Relaxed structures: Pnma NaMgF3(101) on I41/a SrMoO4(001)

1 cell of NaMgF3(101) on 2 of SrMoO4(001), with [010] along [110]; the film is strained by +1.0% and +0.7% in the plane and −0.3% along its normal. The learned potential PET-MAD placed the film on the substrate, for up to three pairs of terminations. DFT then relaxed up to 6 Å on each side of the interface, with the rest of the substrate held and the rest of the film rigid, and the same atoms of each slab alone.

The interface (60 F, 20 Mg, 14 Mo, 20 Na, 56 O and 14 Sr atoms), relaxed in r2SCAN+rVV10:
184
Lattice="5.3917 5.3917 0 -5.3917 5.3917 0 0 0 51.84" pbc="T T F"
O -0.838 1.185 6.548
O 0.833 4.214 6.546
O -0.839 6.576 6.548
O 0.833 9.606 6.546
Sr 2.691 2.696 7.516
Mo -0.003 5.394 7.535
Mo 5.388 5.394 7.535
Sr 2.691 8.088 7.516
O -1.292 4.542 8.455
O 4.1 4.542 8.455
O -4.104 6.241 8.456
O 1.288 6.241 8.456
O -1.272 1.903 9.474
O 1.27 3.488 9.475
O -1.272 7.295 9.474
O 1.27 8.88 9.475
Mo -0.001 2.695 10.433
Sr -2.698 5.392 10.441
Sr 2.694 5.392 10.441
Mo -0.001 8.087 10.433
O 0.761 1.437 11.421
O -0.762 3.954 11.421
O 0.76 6.829 11.421
O -0.762 9.346 11.421
O -3.457 3.968 12.443
O 1.934 3.968 12.443
O -1.934 6.816 12.443
O 3.457 6.816 12.443
Sr 0 0 13.423
Mo -2.696 2.696 13.423
Mo 2.696 2.696 13.423
Sr 0 5.392 13.423
O 1.424 1.934 14.403
O -1.424 3.457 14.403
O 1.424 7.326 14.403
O -1.424 8.849 14.403
O -3.968 4.63 15.416
O 1.424 4.63 15.416
O -1.424 6.153 15.416
O 3.968 6.153 15.416
Sr 0 2.696 16.396
Mo -2.696 5.392 16.396
Mo 2.696 5.392 16.396
Sr 0 8.088 16.396
O -1.935 4.12 17.376
O 3.457 4.12 17.376
O -3.457 6.663 17.376
O 1.934 6.663 17.376
O -0.761 1.272 18.389
O 0.761 4.12 18.389
O -0.761 6.663 18.389
O 0.761 9.512 18.389
Mo 0 0 19.369
Sr -2.696 2.696 19.369
Sr 2.696 2.696 19.369
Mo 0 5.392 19.369
O -1.272 4.63 20.349
O 4.12 4.63 20.349
O -4.12 6.153 20.349
O 1.272 6.153 20.349
O -1.233 7.326 21.346
O -1.251 1.932 21.375
O 1.272 3.452 21.396
O 1.23 8.864 21.363
Sr -2.721 5.39 22.312
Sr 2.703 5.402 22.348
Mo -0.003 2.702 22.375
Mo -0.012 8.101 22.371
O -0.776 3.995 23.32
O 0.853 6.867 23.325
O -0.804 9.381 23.327
O 0.797 1.471 23.374
O -1.754 6.846 24.093
O -3.594 4.041 24.296
O 3.53 6.911 24.279
O 1.938 3.98 24.431
Mo -2.726 2.781 25.202
Mo -2.552 8.015 25.171
Sr 0.053 5.424 25.277
Sr 5.284 5.479 25.444
O -1.555 3.645 26.194
O -3.579 7.008 26.178
O 1.534 7.313 26.236
O -1.276 8.674 26.186
F 0.404 5.088 27.618
F -4.844 4.918 27.722
F 3.266 5.468 27.673
F -0.034 2.186 27.993
Mg -1.061 3.821 28.228
Mg -3.762 6.604 28.246
Mg 1.655 6.556 28.211
Mg -1.113 9.207 28.234
F -2.226 5.401 28.483
F 2.688 2.791 28.613
F 0.093 7.707 28.645
F -2.567 2.654 28.724
Na -1.128 1.232 29.843
Na -3.917 3.993 29.912
F -0.485 3.906 30.089
F 1.699 5.944 30.066
F -4.253 6.4 30.124
F -0.982 9.783 30.099
Na -0.896 6.337 30.186
Na 1.763 3.715 30.422
F -2.169 7.659 31.515
F -2.601 4.845 31.627
F 0.644 8.094 31.616
F -1.988 2.098 31.742
Mg -0.984 3.789 31.997
Mg -3.675 6.457 32.002
Mg 1.715 6.479 31.983
Mg -0.971 9.168 31.991
F 0.034 5.47 32.23
F 0.638 2.697 32.335
F 2.796 4.856 32.353
F -5.188 5.284 32.496
Na -3.74 3.843 33.633
Na -1.12 1.221 33.739
F -1.469 3.726 33.903
F -3.096 6.436 33.877
F 1.766 6.964 33.902
F -0.939 8.589 33.877
Na 1.949 3.548 34.041
Na -0.824 6.318 34.148
F 0.617 4.879 35.297
F 0.192 2.075 35.408
F 3.418 5.301 35.405
F -4.602 4.705 35.534
Mg -0.89 3.689 35.776
Mg -3.587 6.384 35.776
Mg 1.806 6.384 35.775
Mg -0.889 9.08 35.776
F -2.569 8.062 36.02
F -1.974 5.301 36.145
F 0.192 7.467 36.146
F -2.397 2.497 36.254
Na -0.957 1.06 37.405
Na -3.728 3.829 37.512
F -0.313 3.653 37.65
F 1.844 5.806 37.65
F -4.078 6.334 37.676
F -0.843 9.573 37.674
Na -0.659 6.157 37.814
Na 1.96 3.534 37.921
F -1.991 7.488 39.069
F -2.417 4.684 39.181
F 0.81 7.91 39.178
F -1.819 1.922 39.306
Mg -0.803 3.601 39.549
Mg -3.499 6.298 39.549
Mg 1.894 6.297 39.549
Mg -0.803 8.993 39.548
F 0.215 5.279 39.793
F 0.809 2.518 39.918
F 2.975 4.684 39.919
F -5.005 5.105 40.027
Na -3.562 3.665 41.163
Na -0.936 1.04 41.287
F -2.924 6.27 41.426
F -0.772 8.416 41.425
F -1.288 3.545 41.468
F 1.954 6.782 41.467
Na 2.104 3.391 41.576
Na -0.656 6.146 41.69
F 0.783 4.713 42.922
F 0.344 1.904 42.981
F -4.452 4.556 43.026
F 3.591 5.15 42.98
Mg -3.425 6.226 43.335
Mg -0.729 8.917 43.333
Mg -0.742 3.494 43.366
Mg 2.002 6.237 43.365
F -2.397 7.893 43.539
F -1.817 5.121 43.707
F 0.375 7.311 43.706
F -2.26 2.364 43.897
Na -0.751 0.842 44.991
Na -3.699 3.806 44.996
Na -0.262 5.761 45.199
F -3.841 6.154 45.242
F -0.658 9.332 45.241
Na 2.052 3.437 45.288
F -0.193 3.511 45.259
F 1.991 5.683 45.257

The strained slab of Pnma NaMgF3(101) alone (60 F, 20 Mg and 20 Na atoms), relaxed in r2SCAN+rVV10:
100
Lattice="5.3917 5.3917 0 -5.3917 5.3917 0 0 0 30.72" pbc="T T F"
F 0.312 5.182 6.552
F 0.122 2.342 6.725
F 3.152 5.372 6.724
F -4.889 4.992 6.801
Mg -0.979 3.875 7.1
Mg 1.619 6.474 7.099
Mg -3.799 6.563 7.147
Mg -1.069 9.294 7.146
F -2.514 2.617 7.328
F -2.558 8.052 7.288
F -2.287 5.324 7.388
F 0.17 7.782 7.384
Na -1.139 1.242 8.651
Na -3.834 3.941 8.724
F 1.119 1.154 9.019
F -0.499 3.854 8.972
F 4.336 4.374 9.018
F 1.638 5.993 8.97
Na -0.889 6.386 9.004
Na 1.802 3.695 9.185
F -2.174 7.668 10.388
F -2.622 4.86 10.488
F 0.633 8.115 10.484
F -2.011 2.113 10.594
Mg -0.993 3.801 10.877
Mg -3.69 6.48 10.886
Mg 1.692 6.487 10.876
Mg -0.986 9.183 10.886
F 0.001 5.493 11.109
F 0.621 2.715 11.252
F 2.778 4.872 11.251
F -5.199 5.301 11.381
Na -3.756 3.859 12.516
Na -1.135 1.236 12.622
F -1.484 3.741 12.786
F -3.111 6.451 12.76
F 1.75 6.98 12.785
F -0.955 8.605 12.76
Na 1.934 3.563 12.924
Na -0.839 6.333 13.031
F 0.602 4.895 14.18
F 0.176 2.091 14.291
F 3.403 5.317 14.288
F -4.618 4.721 14.417
Mg -0.906 3.704 14.659
Mg -3.602 6.4 14.659
Mg 1.79 6.4 14.658
Mg -0.905 9.095 14.659
F -2.584 8.078 14.903
F -1.99 5.316 15.028
F 0.176 7.482 15.029
F -2.412 2.512 15.137
Na -0.973 1.076 16.288
Na -3.744 3.845 16.395
F -0.328 3.668 16.532
F 1.828 5.822 16.533
F -4.093 6.35 16.559
F -0.858 9.588 16.557
Na -0.675 6.172 16.697
Na 1.944 3.55 16.804
F -2.007 7.503 17.952
F -2.432 4.699 18.064
F 0.794 7.925 18.061
F -1.835 1.938 18.189
Mg -0.819 3.616 18.432
Mg -3.514 6.313 18.432
Mg 1.878 6.312 18.432
Mg -0.819 9.008 18.431
F 0.199 5.295 18.676
F 0.793 2.533 18.801
F 2.959 4.699 18.802
F -5.021 5.121 18.91
Na -3.578 3.68 20.046
Na -0.951 1.056 20.17
F -2.939 6.286 20.309
F -0.788 8.432 20.308
F -1.303 3.56 20.351
F 1.938 6.798 20.35
Na 2.089 3.406 20.459
Na -0.672 6.161 20.573
F 0.768 4.728 21.805
F 0.328 1.92 21.863
F -4.468 4.572 21.909
F 3.576 5.166 21.863
Mg -0.757 3.51 22.249
Mg -3.441 6.241 22.218
Mg 1.986 6.252 22.248
Mg -0.745 8.932 22.216
F -2.412 7.908 22.422
F -1.833 5.136 22.59
F 0.359 7.326 22.589
F -2.276 2.38 22.78
Na -0.767 0.857 23.874
Na -3.714 3.822 23.879
F -0.209 3.526 24.142
F 1.975 5.699 24.14
Na -0.278 5.776 24.082
F -3.856 6.169 24.125
F -0.673 9.347 24.124
Na 2.036 3.453 24.171

The interface (60 F, 20 Mg, 14 Mo, 20 Na, 56 O and 14 Sr atoms), relaxed in r2SCAN+rVV10:
184
Lattice="5.3917 5.3917 0 -5.3917 5.3917 0 0 0 53.76" pbc="T T F"
O -0.838 1.185 7.42
O 0.833 4.214 7.418
O -0.839 6.576 7.42
O 0.833 9.606 7.418
Sr 2.691 2.696 8.388
Mo -0.003 5.394 8.407
Mo 5.388 5.394 8.407
Sr 2.691 8.088 8.388
O -1.292 4.542 9.327
O 4.1 4.542 9.327
O -4.104 6.241 9.328
O 1.288 6.241 9.328
O -1.272 1.903 10.346
O 1.27 3.488 10.347
O -1.272 7.295 10.346
O 1.27 8.88 10.347
Mo -0.001 2.695 11.305
Sr -2.698 5.392 11.313
Sr 2.694 5.392 11.313
Mo -0.001 8.087 11.305
O 0.761 1.437 12.293
O -0.762 3.954 12.293
O 0.76 6.829 12.293
O -0.762 9.346 12.293
O -3.457 3.968 13.314
O 1.934 3.968 13.314
O -1.934 6.816 13.314
O 3.457 6.816 13.314
Sr 0 0 14.295
Mo -2.696 2.696 14.295
Mo 2.696 2.696 14.295
Sr 0 5.392 14.295
O 1.424 1.934 15.275
O -1.424 3.457 15.275
O 1.424 7.326 15.275
O -1.424 8.849 15.275
O -3.968 4.63 16.288
O 1.424 4.63 16.288
O -1.424 6.153 16.288
O 3.968 6.153 16.288
Sr 0 2.696 17.268
Mo -2.696 5.392 17.268
Mo 2.696 5.392 17.268
Sr 0 8.088 17.268
O -1.935 4.12 18.248
O 3.457 4.12 18.248
O -3.457 6.663 18.248
O 1.934 6.663 18.248
O -0.761 1.272 19.261
O 0.761 4.12 19.261
O -0.761 6.663 19.261
O 0.761 9.512 19.261
Mo 0 0 20.241
Sr -2.696 2.696 20.241
Sr 2.696 2.696 20.241
Mo 0 5.392 20.241
O -1.272 4.63 21.221
O 4.12 4.63 21.221
O -4.12 6.153 21.221
O 1.272 6.153 21.221
O 1.243 3.452 22.249
O 1.249 8.852 22.239
O -1.266 1.934 22.267
O -1.262 7.333 22.259
Sr -2.683 5.406 23.206
Sr 2.698 5.385 23.206
Mo 0.007 8.086 23.242
Mo 0 2.686 23.254
O 0.762 1.385 24.202
O -0.827 3.92 24.237
O 0.768 6.789 24.195
O -0.823 9.315 24.228
O -3.563 3.95 25.048
O 1.804 3.915 25.072
O 3.473 6.737 25.277
O -1.904 6.753 25.305
Mo 2.597 2.689 26.1
Mo 2.629 8.105 26.055
Sr 0.013 5.356 26.248
Sr -0.025 10.705 26.234
O 1.315 7.458 27.015
O 1.3 1.984 27.051
O -1.641 3.619 27.065
O -1.71 9.031 27.104
F -4.8 4.869 28.67
F 0.748 5.021 28.685
F -1.68 6.731 28.745
F 3.577 6.681 28.791
Na -2.384 4.599 28.904
Na 0.321 1.87 29.032
Na 0.408 7.268 29.014
Na 3.078 4.573 29.058
F 1.805 3.019 30.221
F -0.98 3.468 30.324
F 1.732 8.335 30.373
Mg 0.615 4.554 30.629
Mg -2.086 7.205 30.615
F -3.141 5.608 30.675
Mg 3.343 7.219 30.652
F -0.965 8.839 30.69
Mg 0.619 9.982 30.653
F -0.399 0.818 31.017
F 2.227 5.635 31.019
F -0.468 6.139 31.102
Na -1.984 4.58 32.35
F 0.569 4.007 32.544
Na 0.829 7.405 32.455
F -2.14 2.333 32.573
F -4.356 4.381 32.583
F -2.553 7.339 32.555
Na 3.149 4.312 32.674
Na 0.535 1.736 32.829
F 4.442 5.664 33.985
F 1.641 6.086 34.094
F -0.525 8.252 34.097
F -1.122 5.49 34.222
Mg 0.556 4.473 34.465
Mg -2.138 7.17 34.465
Mg 3.253 7.169 34.464
Mg 0.557 9.866 34.465
F 2.236 3.456 34.709
F -0.524 2.86 34.835
F -3.75 6.086 34.834
F 2.064 8.674 34.943
Na 0.624 7.237 36.094
Na -1.996 4.614 36.201
F 3.215 6.592 36.339
F -0.02 9.83 36.338
F 0.51 4.967 36.363
F -1.647 7.12 36.364
Na 0.327 1.55 36.503
Na 3.099 4.32 36.61
F 1.659 2.881 37.758
F -1.143 3.303 37.867
F -3.308 5.469 37.87
F 1.487 8.099 37.995
Mg 0.47 4.386 38.236
Mg -2.226 7.083 38.237
Mg 3.165 7.082 38.238
Mg 0.471 9.778 38.238
F -0.547 0.673 38.481
F 2.084 5.469 38.608
F -1.141 8.695 38.607
F -0.719 5.891 38.716
Na -2.159 4.454 39.867
Na 0.612 7.223 39.973
F 0.432 3.809 40.111
F -2.803 7.046 40.111
F 3.119 7.575 40.136
F 0.962 9.728 40.137
Na 2.935 4.159 40.276
Na 0.316 1.537 40.382
F 4.264 5.484 41.522
F 1.462 5.913 41.645
F -0.698 8.075 41.647
F -1.313 5.299 41.782
Mg 0.375 4.299 42.016
Mg -2.311 6.987 42.016
Mg 3.087 6.996 42.006
Mg 0.385 9.698 42.007
F 2.059 3.279 42.3
F -0.688 2.674 42.408
F -3.937 5.925 42.405
F 1.902 8.513 42.506
Na 0.487 7.095 43.71
Na -2.204 4.41 43.885
F 0.319 4.791 43.922
F 3.015 6.417 43.877
F -1.821 6.933 43.922
F -0.195 9.634 43.877
Na 0.234 1.454 44.172
Na 2.937 4.156 44.242
F -1.147 3.002 45.521
F -3.611 5.47 45.523
F 1.561 2.782 45.584
F 1.518 8.131 45.627
Mg 3.001 6.885 45.743
Mg 0.274 9.616 45.745
Mg 0.3 4.316 45.789
Mg -2.296 6.914 45.788
F 4.566 5.788 46.102
F 1.821 5.426 46.177
F -1.19 8.44 46.176
F -1.011 5.603 46.342

The strained slab of Pnma NaMgF3(101) alone (60 F, 20 Mg and 20 Na atoms), relaxed in r2SCAN+rVV10:
100
Lattice="5.3917 5.3917 0 -5.3917 5.3917 0 0 0 30.72" pbc="T T F"
Na 0.724 7.341 6.542
Na -1.597 5.018 6.638
F 0.654 5.1 6.589
F 3.397 6.817 6.602
F -1.515 7.268 6.589
F 0.203 10.011 6.602
Na 0.35 1.575 6.831
Na 3.306 4.529 6.842
F 1.793 3.016 7.953
F -0.968 3.467 8.134
F -3.146 5.646 8.136
F 1.653 8.267 8.304
Mg 0.664 4.542 8.472
Mg 3.327 7.245 8.501
Mg -2.072 7.279 8.472
Mg 0.631 9.941 8.501
F -0.393 0.829 8.805
F 2.256 5.623 8.87
F -0.554 6.06 8.925
F -0.991 8.87 8.87
Na -1.989 4.624 10.141
Na 0.767 7.381 10.26
F -2.106 2.355 10.413
F 0.612 3.987 10.374
F -4.259 4.506 10.413
F -2.625 7.226 10.374
Na 3.118 4.341 10.554
Na 0.493 1.715 10.671
F 4.442 5.664 11.814
F 1.641 6.086 11.922
F -0.525 8.252 11.925
F -1.122 5.49 12.051
Mg 0.556 4.473 12.293
Mg -2.138 7.17 12.293
Mg 3.253 7.169 12.292
Mg 0.557 9.866 12.293
F 2.236 3.456 12.537
F -0.524 2.86 12.663
F -3.75 6.086 12.663
F 2.064 8.674 12.771
Na 0.624 7.237 13.922
Na -1.996 4.614 14.029
F 0.51 4.967 14.191
F 3.215 6.592 14.167
F -1.647 7.12 14.193
F -0.02 9.83 14.167
Na 0.327 1.55 14.331
Na 3.099 4.32 14.438
F 1.659 2.881 15.586
F -1.143 3.303 15.695
F -3.308 5.469 15.698
F 1.487 8.099 15.823
Mg 0.47 4.386 16.065
Mg -2.226 7.083 16.066
Mg 3.165 7.082 16.066
Mg 0.471 9.778 16.066
F -0.547 0.673 16.31
F 2.084 5.469 16.436
F -1.141 8.695 16.435
F -0.719 5.891 16.544
Na -2.159 4.454 17.695
Na 0.612 7.223 17.802
F 0.432 3.809 17.94
F -2.803 7.046 17.939
F 3.119 7.575 17.964
F 0.962 9.728 17.965
Na 2.935 4.159 18.104
Na 0.316 1.537 18.211
F 4.264 5.484 19.35
F 1.462 5.913 19.473
F -0.698 8.075 19.475
F -1.313 5.299 19.61
Mg 0.375 4.299 19.844
Mg -2.311 6.987 19.844
Mg 3.087 6.996 19.835
Mg 0.385 9.698 19.836
F 2.059 3.279 20.128
F -0.688 2.674 20.236
F -3.937 5.925 20.233
F 1.902 8.513 20.334
Na 0.487 7.095 21.538
Na -2.204 4.41 21.714
F 3.015 6.417 21.705
F -0.195 9.634 21.706
F 0.319 4.791 21.75
F -1.821 6.933 21.75
Na 0.234 1.454 22.001
Na 2.937 4.156 22.07
F -1.147 3.002 23.349
F 1.561 2.782 23.412
F -3.611 5.47 23.351
F 1.518 8.131 23.456
Mg 0.3 4.316 23.617
Mg -2.296 6.914 23.617
Mg 3.001 6.885 23.572
Mg 0.274 9.616 23.573
F 4.566 5.788 23.931
F 1.821 5.426 24.006
F -1.19 8.44 24.004
F -1.011 5.603 24.171
